Relaxed structures from a DFT study of Ga on Ge's site at the extrinsic stacking fault on (111) in Ge (Fd-3m)

They can include metastable forms, forms that only their symmetry keeps from distorting, and reference structures, such as a clean host or a free molecule. Many lattices were held, and may come from another functional. Learned potentials proposed many of the starting structures, and made any amorphous part.

A periodic cell with the fault and a point defect at one site (1 Ga and 167 Ge atoms, charge -1), relaxed in r2SCAN:
168
Lattice="12.0491 -6.9566 0 0 13.9131 0 0 0 22.9983" pbc="T T T"
Ge 10.041 -3.479 2.438
Ge 0.001 0 2.441
Ge 4.017 0.002 2.442
Ge 8.033 -0.001 2.44
Ge 2.011 3.476 2.443
Ge 6.022 3.475 2.442
Ge 10.042 3.478 2.438
Ge 0 6.956 2.438
Ge 4.017 6.955 2.441
Ge 8.034 6.955 2.438
Ge 2.009 10.434 2.438
Ge 6.025 10.433 2.438
Ge 8.034 -4.639 3.259
Ge 2.01 -1.162 3.26
Ge 6.025 -1.162 3.259
Ge 10.042 -1.16 3.261
Ge -0.001 2.32 3.26
Ge 4.017 2.318 3.276
Ge 8.035 2.32 3.259
Ge 2.007 5.797 3.26
Ge 6.027 5.797 3.259
Ge 10.042 5.797 3.261
Ge 0.001 9.275 3.259
Ge 4.017 9.275 3.261
Ge 8.033 -4.639 5.719
Ge 2.008 -1.156 5.716
Ge 6.026 -1.157 5.716
Ge 10.043 -1.162 5.72
Ge 0.003 2.315 5.717
Ge 4.016 2.318 5.736
Ge 8.03 2.315 5.716
Ge 2.012 5.795 5.716
Ge 6.021 5.795 5.716
Ge 10.038 5.794 5.721
Ge 0 9.275 5.718
Ge 4.017 9.278 5.721
Ge 10.042 -5.798 6.542
Ge 4.017 -2.315 6.544
Ge 8.033 -2.32 6.542
Ge 10.042 1.16 6.541
Ge 0.004 4.635 6.544
Ge 8.03 4.635 6.544
Ge 2.009 8.116 6.542
Ge 6.026 8.115 6.542
Ge 0.002 11.594 6.542
Ge 2 1.154 6.555
Ge 6.034 1.154 6.554
Ge 4.017 4.648 6.554
Ge 4.017 -2.306 9.028
Ge 8.037 -2.325 9.025
Ge 2.032 1.173 9.029
Ge 6.004 1.172 9.028
Ge 10.049 1.159 9.024
Ge 0.012 4.631 9.028
Ge 4.017 4.613 9.029
Ge 8.022 4.631 9.028
Ge 12.047 4.632 9.025
Ge 2.006 8.122 9.025
Ge 6.028 8.121 9.025
Ge 10.034 8.116 9.025
Ge 8.032 -4.638 9.837
Ge 10.048 -1.164 9.833
Ge 1.994 -1.146 9.826
Ge 6.039 -1.146 9.826
Ge 0.005 2.298 9.826
Ga 4.019 2.319 9.835
Ge 8.029 2.298 9.826
Ge 2.027 5.802 9.826
Ge 6.005 5.802 9.826
Ge 10.034 5.792 9.834
Ge 0 9.275 9.837
Ge 4.016 9.282 9.834
Ge 8.034 -4.638 12.293
Ge 2.018 -1.153 12.286
Ge 6.017 -1.153 12.285
Ge 10.042 -1.159 12.291
Ge 0.011 2.323 12.286
Ge 4.017 2.319 12.261
Ge 8.024 2.323 12.285
Ge 2.011 5.787 12.286
Ge 6.025 5.786 12.286
Ge 10.043 5.798 12.291
Ge 0.002 9.276 12.293
Ge 4.018 9.274 12.291
Ge 6.025 -3.473 13.109
Ge 10.046 -3.481 13.109
Ge 0.004 0.002 13.108
Ge 4.017 0.02 13.122
Ge 8.03 0.002 13.108
Ge 2.026 3.468 13.121
Ge 6.007 3.467 13.122
Ge 10.036 3.475 13.109
Ge 0.006 6.953 13.109
Ge 4.017 6.951 13.108
Ge 8.028 6.953 13.109
Ge 2.009 10.441 13.109
Ge 6.025 -3.478 15.591
Ge 10.042 -3.48 15.591
Ge 0.001 0 15.59
Ge 4.017 -0.007 15.596
Ge 8.032 0 15.59
Ge 2.003 3.481 15.596
Ge 6.03 3.481 15.597
Ge 10.04 3.477 15.591
Ge 0.001 6.956 15.591
Ge 4.017 6.955 15.591
Ge 8.032 6.955 15.591
Ge 2.009 10.435 15.591
Ge 8.034 -4.639 16.415
Ge 2.009 -1.16 16.421
Ge 6.026 -1.16 16.42
Ge 10.042 -1.16 16.415
Ge 0 2.318 16.42
Ge 4.017 2.318 16.413
Ge 8.034 2.318 16.42
Ge 2.009 5.797 16.42
Ge 6.025 5.797 16.421
Ge 10.043 5.797 16.415
Ge 0.001 9.275 16.415
Ge 4.018 9.274 16.415
Ge 8.033 -4.639 18.874
Ge 6.027 -1.161 18.878
Ge 10.042 -1.161 18.874
Ge -0.001 2.316 18.877
Ge 4.017 2.318 18.871
Ge 8.034 2.316 18.877
Ge 2.009 5.798 18.877
Ge 6.024 5.798 18.878
Ge 10.041 5.795 18.875
Ge 0 9.274 18.874
Ge 4.017 9.275 18.875
Ge 2.007 12.752 18.878
Ge 4.017 -2.319 19.697
Ge 8.035 -2.32 19.697
Ge 2.01 1.159 19.697
Ge 6.024 1.159 19.697
Ge 10.043 1.158 19.697
Ge 0.001 4.636 19.696
Ge 4.017 4.636 19.697
Ge 8.033 4.636 19.696
Ge 2.009 8.116 19.697
Ge 6.025 8.116 19.697
Ge 10.041 8.114 19.697
Ge 0 11.593 19.697
Ge 4.017 -2.319 22.156
Ge 8.033 -2.32 22.156
Ge 2.009 1.158 22.157
Ge 6.025 1.158 22.157
Ge 10.042 1.158 22.156
Ge 0.001 4.636 22.156
Ge 4.017 4.636 22.156
Ge 8.032 4.636 22.156
Ge 2.009 8.115 22.156
Ge 6.025 8.115 22.156
Ge 10.041 8.114 22.156
Ge 0 11.593 22.156
Ge 6.025 -3.48 22.978
Ge 10.042 -3.479 22.977
Ge 0.001 -0.001 22.979
Ge 4.017 0 22.981
Ge 8.034 -0.001 22.979
Ge 2.009 3.477 22.981
Ge 6.025 3.477 22.981
Ge 10.042 3.478 22.978
Ge 0.001 6.956 22.977
Ge 4.017 6.955 22.979
Ge 8.034 6.955 22.978
Ge 2.009 10.433 22.978

A periodic cell with the fault and a point defect at one site (1 Ga and 167 Ge atoms, charge -1), relaxed in r2SCAN:
168
Lattice="12.0491 -6.9566 0 0 13.9131 0 0 0 22.9983" pbc="T T T"
Ge 6.024 -3.477 2.444
Ge 10.039 -3.478 2.433
Ge 0.002 0 2.439
Ge 4.015 0 2.439
Ge 8.031 -0.001 2.444
Ge 2.009 3.475 2.439
Ge 6.028 3.479 2.433
Ge 10.043 3.479 2.444
Ge 0.002 6.954 2.444
Ge 4.016 6.954 2.444
Ge 8.036 6.956 2.444
Ge 2.009 10.431 2.433
Ge 8.034 -4.637 3.261
Ge 12.044 -4.634 3.255
Ge 6.023 -1.158 3.267
Ge 10.041 -1.161 3.261
Ge 4.024 2.322 3.255
Ge 8.034 2.32 3.262
Ge 2.01 5.793 3.267
Ge 6.027 5.795 3.262
Ge 10.045 5.798 3.267
Ge 0.003 9.274 3.262
Ge 4.016 9.274 3.262
Ge 2.009 12.745 3.255
Ge 8.037 -4.64 5.721
Ge 6.019 -1.157 5.727
Ge 10.045 -1.164 5.721
Ge 2.008 -1.14 5.707
Ge 0.016 2.309 5.707
Ge 3.999 2.308 5.708
Ge 8.027 2.316 5.722
Ge 2.008 5.791 5.728
Ge 6.02 5.793 5.722
Ge 10.045 5.799 5.728
Ge 0.001 9.28 5.722
Ge 4.015 9.28 5.722
Ge 10.05 -5.791 6.548
Ge 4.006 -2.314 6.548
Ge 8.031 -2.318 6.542
Ge 6.015 1.166 6.548
Ge 10.041 1.159 6.54
Ge 0 4.626 6.548
Ge 4.018 4.626 6.548
Ge 8.035 4.638 6.542
Ge 2.009 8.114 6.542
Ge 6.025 8.115 6.54
Ge 0.011 11.599 6.548
Ge 2.007 1.16 6.562
Ge 10.044 -5.777 9.034
Ge 8.026 -2.316 9.025
Ge 12.034 -2.333 9.034
Ga 2.006 1.158 9.012
Ge 6.019 1.179 9.034
Ge 10.04 1.159 9.022
Ge 4.031 4.623 9.034
Ge 8.039 4.641 9.025
Ge 2.008 8.108 9.025
Ge 6.023 8.115 9.022
Ge 0.019 11.588 9.033
Ge 3.996 11.588 9.034
Ge 6.013 -1.154 9.829
Ge 10.036 -1.155 9.834
Ge 2.006 -1.132 9.828
Ge 0.022 2.304 9.828
Ge 3.989 2.303 9.827
Ge 8.038 2.318 9.835
Ge 12.045 2.312 9.835
Ge 2.007 5.784 9.829
Ge 6.027 5.801 9.835
Ge 10.05 5.802 9.829
Ge 4.017 9.269 9.835
Ge 8.024 9.275 9.835
Ge 8.033 -4.634 12.291
Ge 12.036 -4.63 12.276
Ge 6.02 -1.156 12.287
Ge 10.039 -1.161 12.291
Ge 4.03 2.327 12.275
Ge 8.034 2.323 12.291
Ge 2.009 5.791 12.287
Ge 6.029 5.796 12.292
Ge 10.047 5.801 12.287
Ge 0.004 9.274 12.291
Ge 4.014 9.273 12.291
Ge 2.009 12.739 12.276
Ge 6.022 -3.477 13.11
Ge 10.04 -3.478 13.122
Ge 0.009 0.005 13.103
Ge 4.008 0.005 13.103
Ge 8.03 0.001 13.11
Ge 2.008 3.468 13.103
Ge 6.026 3.478 13.122
Ge 10.044 3.479 13.11
Ge 0 6.953 13.11
Ge 4.017 6.953 13.11
Ge 8.035 6.958 13.11
Ge 2.009 10.434 13.122
Ge 6.024 -3.478 15.592
Ge 10.037 -3.476 15.599
Ge 0.001 0 15.584
Ge 4.016 0 15.584
Ge 8.032 0 15.592
Ge 2.009 3.477 15.584
Ge 6.03 3.48 15.599
Ge 10.043 3.478 15.592
Ge 0 6.955 15.592
Ge 4.017 6.955 15.592
Ge 8.034 6.957 15.592
Ge 2.009 10.429 15.599
Ge 8.032 -4.638 16.42
Ge 2.009 -1.16 16.414
Ge 6.023 -1.158 16.414
Ge 10.041 -1.157 16.42
Ge 0.001 2.319 16.414
Ge 4.018 2.319 16.414
Ge 8.036 2.319 16.42
Ge 2.009 5.794 16.414
Ge 6.027 5.799 16.42
Ge 10.045 5.798 16.414
Ge 0 9.273 16.42
Ge 4.019 9.273 16.42
Ge 2.009 -1.16 18.873
Ge 6.024 -1.16 18.873
Ge 10.041 -1.158 18.878
Ge 0.001 2.318 18.873
Ge 4.017 2.318 18.873
Ge 8.036 2.317 18.878
Ge 2.009 5.795 18.873
Ge 6.026 5.798 18.878
Ge 10.043 5.797 18.873
Ge 0 9.273 18.878
Ge 4.019 9.273 18.878
Ge 8.032 9.274 18.878
Ge 10.043 -5.798 19.695
Ge 4.018 -2.319 19.695
Ge 8.032 -2.318 19.695
Ge 2.01 1.159 19.696
Ge 6.026 1.159 19.696
Ge 10.042 1.159 19.703
Ge 0.001 4.637 19.695
Ge 4.018 4.637 19.696
Ge 8.036 4.638 19.695
Ge 2.01 8.113 19.695
Ge 6.026 8.115 19.703
Ge 0.002 11.594 19.696
Ge 10.042 -5.798 22.155
Ge 4.017 -2.32 22.155
Ge 8.031 -2.318 22.154
Ge 2.009 1.158 22.156
Ge 6.026 1.159 22.155
Ge 10.042 1.158 22.162
Ge 0.001 4.636 22.155
Ge 4.018 4.636 22.155
Ge 8.037 4.638 22.154
Ge 2.009 8.111 22.154
Ge 6.026 8.115 22.162
Ge 0.001 11.593 22.155
Ge 6.025 -3.478 22.981
Ge 10.039 -3.477 22.973
Ge 0.001 -0.001 22.978
Ge 4.019 -0.001 22.979
Ge 8.033 0 22.981
Ge 2.01 3.478 22.979
Ge 6.03 3.48 22.974
Ge 10.044 3.479 22.981
Ge 0.002 6.954 22.981
Ge 4.017 6.954 22.982
Ge 8.036 6.956 22.981
Ge 2.01 10.43 22.974

A periodic cell with the fault and a point defect at one site (1 Ga and 167 Ge atoms, charge -1), relaxed in r2SCAN:
168
Lattice="12.0491 -6.9566 0 0 13.9131 0 0 0 22.9983" pbc="T T T"
Ge 6.023 -3.477 2.444
Ge 10.041 -3.479 2.432
Ge 0.009 0.005 2.45
Ge 4.008 0.004 2.45
Ge 8.03 0 2.444
Ge 2.008 3.467 2.45
Ge 6.026 3.478 2.432
Ge 10.044 3.48 2.444
Ge 0.001 6.953 2.444
Ge 4.016 6.953 2.444
Ge 8.036 6.957 2.444
Ge 2.009 10.433 2.432
Ge 8.034 -4.635 3.26
Ge 12.037 -4.631 3.275
Ge 6.019 -1.156 3.265
Ge 10.039 -1.161 3.26
Ge 4.03 2.326 3.275
Ge 8.034 2.322 3.259
Ge 2.009 5.79 3.265
Ge 6.029 5.795 3.259
Ge 10.048 5.801 3.265
Ge 0.004 9.273 3.259
Ge 4.015 9.273 3.259
Ge 2.009 12.738 3.275
Ge 6.014 -1.154 5.726
Ge 10.038 -1.155 5.721
Ge 2.008 -1.132 5.726
Ge 0.025 2.303 5.727
Ge 3.992 2.304 5.727
Ge 8.039 2.318 5.72
Ge 12.046 2.313 5.72
Ge 2.008 5.784 5.726
Ge 6.028 5.802 5.72
Ge 10.051 5.802 5.726
Ge 4.019 9.269 5.72
Ge 8.026 9.275 5.721
Ge 10.046 -5.778 6.523
Ge 8.028 -2.316 6.531
Ge 12.035 -2.334 6.523
Ga 2.009 1.158 6.541
Ge 6.021 1.179 6.522
Ge 10.042 1.159 6.533
Ge 4.032 4.623 6.523
Ge 8.039 4.641 6.531
Ge 2.009 8.109 6.531
Ge 6.025 8.116 6.534
Ge 0.02 11.588 6.523
Ge 3.998 11.589 6.523
Ge 10.052 -5.791 9.009
Ge 4.007 -2.314 9.008
Ge 8.032 -2.319 9.014
Ge 2.009 1.159 8.991
Ge 6.015 1.166 9.008
Ge 10.042 1.159 9.015
Ge 0 4.626 9.009
Ge 4.018 4.626 9.009
Ge 8.035 4.638 9.014
Ge 2.009 8.114 9.013
Ge 6.025 8.116 9.016
Ge 0.012 11.599 9.009
Ge 8.038 -4.641 9.833
Ge 6.02 -1.158 9.828
Ge 10.045 -1.164 9.833
Ge 2.008 -1.14 9.847
Ge 0.017 2.308 9.847
Ge 3.999 2.308 9.847
Ge 8.028 2.316 9.833
Ge 2.008 5.791 9.828
Ge 6.021 5.793 9.833
Ge 10.046 5.799 9.828
Ge 0.001 9.28 9.833
Ge 4.016 9.28 9.833
Ge 8.035 -4.636 12.289
Ge 12.044 -4.633 12.295
Ge 6.023 -1.158 12.285
Ge 10.041 -1.16 12.289
Ge 4.025 2.323 12.295
Ge 8.034 2.321 12.289
Ge 2.01 5.794 12.285
Ge 6.027 5.796 12.289
Ge 10.045 5.799 12.285
Ge 0.003 9.275 12.289
Ge 4.016 9.275 12.289
Ge 2.01 12.746 12.295
Ge 6.024 -3.478 13.111
Ge 10.039 -3.477 13.121
Ge 0.003 0.001 13.113
Ge 4.015 0.001 13.113
Ge 8.032 0 13.111
Ge 2.009 3.476 13.113
Ge 6.028 3.48 13.121
Ge 10.042 3.479 13.111
Ge 0.001 6.955 13.111
Ge 4.017 6.955 13.111
Ge 8.035 6.957 13.111
Ge 2.009 10.431 13.121
Ge 6.024 -3.479 15.593
Ge 10.038 -3.477 15.6
Ge 0 -0.001 15.593
Ge 4.017 -0.001 15.593
Ge 8.033 0 15.593
Ge 2.008 3.478 15.593
Ge 6.028 3.48 15.6
Ge 10.041 3.478 15.592
Ge 0 6.956 15.592
Ge 4.017 6.956 15.592
Ge 8.033 6.956 15.593
Ge 2.009 10.431 15.6
Ge 8.032 -4.638 16.421
Ge 2.009 -1.16 16.419
Ge 6.025 -1.159 16.418
Ge 10.042 -1.158 16.421
Ge 0.001 2.319 16.419
Ge 4.017 2.319 16.419
Ge 8.035 2.318 16.421
Ge 2.009 5.797 16.418
Ge 6.026 5.799 16.421
Ge 10.042 5.797 16.418
Ge 0 9.274 16.421
Ge 4.019 9.274 16.421
Ge 2.008 -1.159 18.878
Ge 6.024 -1.159 18.876
Ge 10.041 -1.159 18.88
Ge 0 2.318 18.878
Ge 4.016 2.318 18.878
Ge 8.034 2.318 18.88
Ge 2.008 5.796 18.875
Ge 6.024 5.798 18.88
Ge 10.042 5.797 18.876
Ge -0.001 9.274 18.88
Ge 4.017 9.274 18.88
Ge 8.032 9.274 18.88
Ge 10.042 -5.798 19.699
Ge 4.017 -2.318 19.699
Ge 8.031 -2.318 19.697
Ge 2.009 1.159 19.702
Ge 6.025 1.159 19.699
Ge 10.041 1.159 19.703
Ge 0.001 4.637 19.699
Ge 4.016 4.637 19.699
Ge 8.035 4.639 19.697
Ge 2.009 8.114 19.697
Ge 6.025 8.116 19.704
Ge 0 11.595 19.699
Ge 10.043 -5.797 22.159
Ge 4.015 -2.318 22.159
Ge 8.029 -2.317 22.155
Ge 2.008 1.159 22.162
Ge 6.023 1.159 22.159
Ge 10.041 1.159 22.163
Ge 0.001 4.635 22.159
Ge 4.016 4.635 22.159
Ge 8.037 4.639 22.155
Ge 2.008 8.111 22.155
Ge 6.025 8.115 22.163
Ge 0.002 11.595 22.159
Ge 6.023 -3.477 22.982
Ge 10.036 -3.476 22.975
Ge 0.001 0 22.987
Ge 4.016 0 22.988
Ge 8.031 0.001 22.982
Ge 2.009 3.477 22.988
Ge 6.03 3.481 22.974
Ge 10.044 3.48 22.982
Ge 0.001 6.954 22.982
Ge 4.017 6.954 22.982
Ge 8.036 6.957 22.982
Ge 2.009 10.429 22.974

A periodic cell with the fault and a point defect at one site (1 Ga and 167 Ge atoms, charge -1), relaxed in r2SCAN:
168
Lattice="12.0491 -6.9566 0 0 13.9131 0 0 0 22.9983" pbc="T T T"
Ge 6.025 -3.472 2.444
Ge 10.047 -3.481 2.443
Ge 0.005 0.002 2.447
Ge 4.017 0.021 2.434
Ge 8.029 0.002 2.447
Ge 2.026 3.468 2.433
Ge 6.007 3.468 2.434
Ge 10.036 3.475 2.443
Ge 0.005 6.952 2.443
Ge 4.017 6.952 2.447
Ge 8.029 6.952 2.444
Ge 2.01 10.441 2.444
Ge 8.034 -4.638 3.256
Ge 2.018 -1.153 3.267
Ge 6.017 -1.153 3.266
Ge 10.041 -1.159 3.259
Ge 0.01 2.323 3.265
Ge 4.017 2.32 3.29
Ge 8.024 2.323 3.265
Ge 2.01 5.787 3.265
Ge 6.025 5.787 3.266
Ge 10.043 5.797 3.26
Ge 0.001 9.275 3.256
Ge 4.018 9.275 3.261
Ge 8.032 -4.637 5.716
Ge 10.047 -1.164 5.72
Ge 1.993 -1.145 5.73
Ge 6.038 -1.145 5.729
Ge 0.004 2.299 5.729
Ga 4.017 2.32 5.72
Ge 8.028 2.299 5.729
Ge 2.027 5.803 5.729
Ge 6.005 5.803 5.73
Ge 10.034 5.793 5.721
Ge -0.001 9.275 5.716
Ge 4.017 9.283 5.722
Ge 4.017 -2.305 6.528
Ge 8.036 -2.324 6.53
Ge 2.031 1.174 6.527
Ge 6.003 1.174 6.528
Ge 10.048 1.159 6.53
Ge 0.012 4.632 6.526
Ge 4.017 4.613 6.527
Ge 8.022 4.631 6.527
Ge 12.046 4.631 6.53
Ge 2.005 8.123 6.53
Ge 6.029 8.123 6.53
Ge 10.034 8.116 6.529
Ge 10.041 -5.796 9.012
Ge 4.016 -2.315 9.012
Ge 8.032 -2.319 9.013
Ge 1.999 1.155 9.001
Ge 6.033 1.155 9.002
Ge 10.041 1.161 9.012
Ge 0.003 4.636 9.01
Ge 4.016 4.649 9.002
Ge 8.03 4.636 9.011
Ge 2.008 8.116 9.012
Ge 6.025 8.115 9.013
Ge 0.001 11.595 9.013
Ge 8.032 -4.638 9.835
Ge 2.007 -1.155 9.839
Ge 6.024 -1.156 9.838
Ge 10.042 -1.161 9.832
Ge 0.002 2.317 9.838
Ge 4.015 2.32 9.819
Ge 8.03 2.316 9.838
Ge 2.01 5.796 9.838
Ge 6.021 5.795 9.839
Ge 10.038 5.796 9.833
Ge 0 9.275 9.835
Ge 4.016 9.278 9.833
Ge 8.033 -4.637 12.29
Ge 2.01 -1.161 12.291
Ge 6.025 -1.161 12.291
Ge 10.042 -1.158 12.287
Ge -0.001 2.322 12.29
Ge 4.018 2.319 12.276
Ge 8.036 2.322 12.291
Ge 2.006 5.798 12.29
Ge 6.028 5.798 12.291
Ge 10.042 5.799 12.289
Ge 0.001 9.276 12.29
Ge 4.017 9.276 12.289
Ge 10.04 -3.477 13.115
Ge 0.001 0.001 13.111
Ge 4.017 0.003 13.112
Ge 8.032 0.001 13.111
Ge 12.048 0.001 13.115
Ge 2.011 3.477 13.111
Ge 6.023 3.477 13.112
Ge 10.042 3.48 13.115
Ge 4.016 6.955 13.111
Ge 8.034 6.957 13.116
Ge 2.008 10.434 13.116
Ge 6.024 10.434 13.116
Ge 6.025 -3.479 15.596
Ge 10.04 -3.478 15.595
Ge 0 0 15.592
Ge 4.017 0 15.593
Ge 8.033 0 15.591
Ge 2.009 3.478 15.592
Ge 6.024 3.478 15.593
Ge 10.042 3.479 15.595
Ge 0 6.957 15.595
Ge 4.017 6.956 15.592
Ge 8.034 6.957 15.596
Ge 2.009 10.434 15.596
Ge 8.034 -4.637 16.422
Ge 2.009 -1.159 16.419
Ge 6.026 -1.159 16.419
Ge 10.041 -1.158 16.418
Ge 0.001 2.319 16.418
Ge 4.017 2.319 16.421
Ge 8.034 2.319 16.418
Ge 2.01 5.797 16.418
Ge 6.025 5.797 16.419
Ge 10.043 5.798 16.419
Ge 0.001 9.276 16.422
Ge 4.017 9.274 16.419
Ge 8.033 -4.638 18.881
Ge 2.009 -1.16 18.878
Ge 6.025 -1.16 18.878
Ge 10.039 -1.159 18.876
Ge 0 2.318 18.877
Ge 4.017 2.318 18.88
Ge 8.033 2.318 18.877
Ge 2.009 5.796 18.877
Ge 6.025 5.796 18.878
Ge 10.044 5.797 18.876
Ge 0.001 9.275 18.88
Ge 4.017 9.272 18.877
Ge 10.043 -5.797 19.701
Ge 8.033 -2.319 19.701
Ge 12.048 -2.318 19.693
Ge 2.009 1.159 19.701
Ge 6.026 1.159 19.701
Ge 10.041 1.159 19.7
Ge 4.017 4.638 19.701
Ge 8.036 4.639 19.694
Ge 2.009 8.115 19.701
Ge 6.025 8.115 19.701
Ge 0.001 11.594 19.701
Ge 4.017 11.591 19.695
Ge 10.043 -5.798 22.161
Ge 8.032 -2.319 22.161
Ge 12.047 -2.318 22.151
Ge 2.011 1.16 22.16
Ge 6.023 1.16 22.16
Ge 10.04 1.159 22.161
Ge 4.017 4.635 22.16
Ge 8.036 4.638 22.152
Ge 2.009 8.114 22.161
Ge 6.025 8.114 22.161
Ge 0.002 11.594 22.161
Ge 4.017 11.591 22.152
Ge 6.024 -3.479 22.981
Ge 10.043 -3.477 22.98
Ge 0.003 0.001 22.984
Ge 4.018 -0.008 22.978
Ge 8.032 0.001 22.984
Ge 2.002 3.482 22.978
Ge 6.033 3.482 22.978
Ge 10.042 3.479 22.981
Ge 0 6.955 22.98
Ge 4.017 6.954 22.984
Ge 8.035 6.955 22.981
Ge 2.011 10.434 22.981

A periodic cell with the fault and a point defect at one site (1 Ga and 167 Ge atoms, charge -1), relaxed in r2SCAN:
168
Lattice="12.0491 -6.9566 0 0 13.9131 0 0 0 22.9983" pbc="T T T"
Ge 0.001 -0.001 0.008
Ge 6.032 -3.483 2.443
Ga 0.002 -0.001 2.44
Ge 8.034 -0.001 2.441
Ge 6.019 3.474 2.443
Ge 0.001 6.963 2.443
Ge 4.017 6.956 2.441
Ge 10.061 -3.475 2.452
Ge 4.012 -0.019 2.452
Ge 1.99 3.482 2.452
Ge 10.029 3.491 2.451
Ge 8.039 6.937 2.452
Ge 2.022 10.448 2.452
Ge 8.044 -4.644 3.248
Ge 1.987 -1.146 3.245
Ge 0.002 2.289 3.244
Ge 4.008 2.313 3.247
Ge 10.067 5.811 3.244
Ge 0.001 9.287 3.248
Ge 6.031 -1.16 3.251
Ge 10.04 -1.156 3.25
Ge 8.031 2.314 3.25
Ge 2.011 5.802 3.251
Ge 6.021 5.797 3.25
Ge 4.021 9.271 3.251
Ge 8.039 -4.642 5.709
Ge 2.022 -1.168 5.697
Ge 6.026 -1.163 5.712
Ge 10.044 -1.158 5.712
Ge 0.001 2.333 5.696
Ge 4.011 2.315 5.709
Ge 8.03 2.32 5.711
Ge 2.006 5.798 5.712
Ge 6.024 5.793 5.712
Ge 10.029 5.789 5.696
Ge 0 9.281 5.709
Ge 4.02 9.276 5.712
Ge 10.051 -5.803 6.525
Ge 4.019 -2.32 6.543
Ge 8.036 -2.321 6.532
Ge 2.001 1.154 6.525
Ge 6.023 1.158 6.532
Ge 10.042 1.162 6.531
Ge 0.001 4.638 6.543
Ge 4.015 4.636 6.531
Ge 8.033 4.638 6.542
Ge 2.009 8.118 6.532
Ge 6.028 8.114 6.532
Ge 0.001 11.604 6.525
Ge 10.043 -5.798 9.006
Ge 4.022 -2.322 9.02
Ge 8.035 -2.32 9.013
Ge 2.009 1.159 9.006
Ge 6.024 1.158 9.013
Ge 10.042 1.161 9.013
Ge 0.001 4.642 9.02
Ge 4.016 4.637 9.013
Ge 8.029 4.635 9.02
Ge 2.009 8.117 9.013
Ge 6.027 8.115 9.013
Ge 0.001 11.595 9.006
Ge 8.035 -4.64 9.836
Ge 2.008 -1.16 9.835
Ge 6.027 -1.16 9.84
Ge 10.04 -1.158 9.84
Ge 0 2.318 9.835
Ge 4.014 2.317 9.837
Ge 8.032 2.316 9.84
Ge 2.009 5.798 9.839
Ge 6.022 5.797 9.839
Ge 10.041 5.796 9.835
Ge 0 9.277 9.836
Ge 4.017 9.272 9.84
Ge 8.034 -4.637 12.291
Ge 2.009 -1.159 12.289
Ge 6.027 -1.158 12.293
Ge 10.041 -1.158 12.293
Ge 0.001 2.319 12.289
Ge 4.018 2.319 12.291
Ge 8.034 2.318 12.293
Ge 2.011 5.798 12.293
Ge 6.025 5.799 12.293
Ge 10.043 5.798 12.289
Ge 0.001 9.276 12.291
Ge 4.018 9.274 12.293
Ge 6.025 -3.478 13.115
Ge 10.042 -3.478 13.116
Ge 0.001 0 13.116
Ge 4.017 -0.001 13.116
Ge 8.034 0 13.121
Ge 2.008 3.478 13.115
Ge 6.026 3.479 13.114
Ge 10.041 3.479 13.115
Ge 0.001 6.956 13.114
Ge 4.017 6.956 13.121
Ge 8.033 6.956 13.115
Ge 2.009 10.435 13.116
Ge 6.023 -3.477 15.595
Ge 10.041 -3.478 15.596
Ge 0 0 15.597
Ge 4.017 0 15.596
Ge 8.033 0 15.601
Ge 2.009 3.478 15.596
Ge 6.027 3.479 15.595
Ge 10.041 3.478 15.596
Ge 0 6.954 15.594
Ge 4.017 6.957 15.601
Ge 8.033 6.957 15.596
Ge 2.008 10.434 15.596
Ge 8.031 -4.636 16.418
Ge 2.01 -1.159 16.423
Ge 6.025 -1.159 16.424
Ge 10.043 -1.16 16.424
Ge 0.001 2.32 16.422
Ge 4.02 2.321 16.418
Ge 8.034 2.32 16.424
Ge 2.009 5.797 16.424
Ge 6.026 5.797 16.424
Ge 10.042 5.797 16.423
Ge 0.001 9.272 16.418
Ge 4.017 9.277 16.424
Ge 8.03 -4.637 18.875
Ge 2.006 -1.159 18.881
Ge 6.023 -1.16 18.883
Ge 10.041 -1.161 18.883
Ge 0 2.316 18.881
Ge 4.019 2.32 18.875
Ge 8.033 2.32 18.883
Ge 2.007 5.796 18.883
Ge 6.025 5.797 18.883
Ge 10.043 5.798 18.881
Ge 0 9.272 18.875
Ge 4.016 9.276 18.883
Ge 10.035 -5.793 19.698
Ge 4.015 -2.318 19.705
Ge 8.033 -2.32 19.702
Ge 2.015 1.163 19.698
Ge 6.025 1.16 19.702
Ge 10.042 1.159 19.702
Ge 0 4.635 19.705
Ge 4.017 4.637 19.702
Ge 8.035 4.639 19.704
Ge 2.008 8.116 19.702
Ge 6.025 8.117 19.702
Ge 0.001 11.586 19.697
Ge 10.059 -5.808 22.152
Ge 4.013 -2.317 22.166
Ge 8.038 -2.323 22.164
Ge 1.991 1.149 22.152
Ge 6.019 1.157 22.164
Ge 10.042 1.165 22.164
Ge 0 4.632 22.165
Ge 4.012 4.633 22.164
Ge 8.037 4.64 22.165
Ge 2.008 8.121 22.164
Ge 6.031 8.113 22.164
Ge 0.001 11.613 22.151
Ge 6.025 -3.478 22.98
Ge 10.043 -3.489 22.986
Ge 4.008 0.004 22.985
Ge 8.034 0 22.978
Ge 2.008 3.468 22.985
Ge 6.027 3.479 22.979
Ge 10.05 3.485 22.985
Ge 0.001 6.955 22.979
Ge 4.017 6.956 22.978
Ge 8.043 6.961 22.986
Ge 2.001 10.441 22.985
